Relaxed crystal structures

MgFeGaO4 (Imma), relaxed in r2SCAN+U:
{"group": "Imma", "cell": {"a": 5.948, "b": 5.929, "c": 8.426}, "sites": [["Mg", "4e", 0, 0.25, 0.6259], ["Fe", "4c", 0.25, 0.25, 0.25], ["Ga", "4a", 0, 0, 0], ["O", "8h", 0, 0.0182, 0.2367], ["O", "8i", 0.226, 0.25, 0.0084]]}

MgFeGaO4 (P4122), relaxed in r2SCAN+U:
{"group": "P4_122", "cell": {"a": 5.896, "c": 8.332}, "sites": [["Mg", "4a", 0, 0.245, 0], ["Fe", "4b", 0.5, 0.2422, 0], ["Ga", "4c", 0.2512, 0.2512, 0.375], ["O", "8d", 0.9911, 0.2547, 0.2478], ["O", "8d", 0.5108, 0.2542, 0.2432]]}

K3NaFe2O8 (P-3m1), relaxed in r2SCAN:
{"group": "P-3m1", "cell": {"a": 5.771, "c": 7.482}, "sites": [["K", "1a", 0, 0, 0], ["K", "2d", "1/3", "2/3", 0.3402], ["Na", "1b", 0, 0, 0.5], ["Fe", "2d", "1/3", "2/3", 0.7773], ["O", "2d", "1/3", "2/3", 0.9928], ["O", "6i", 0.18, 0.82, 0.6972]]}
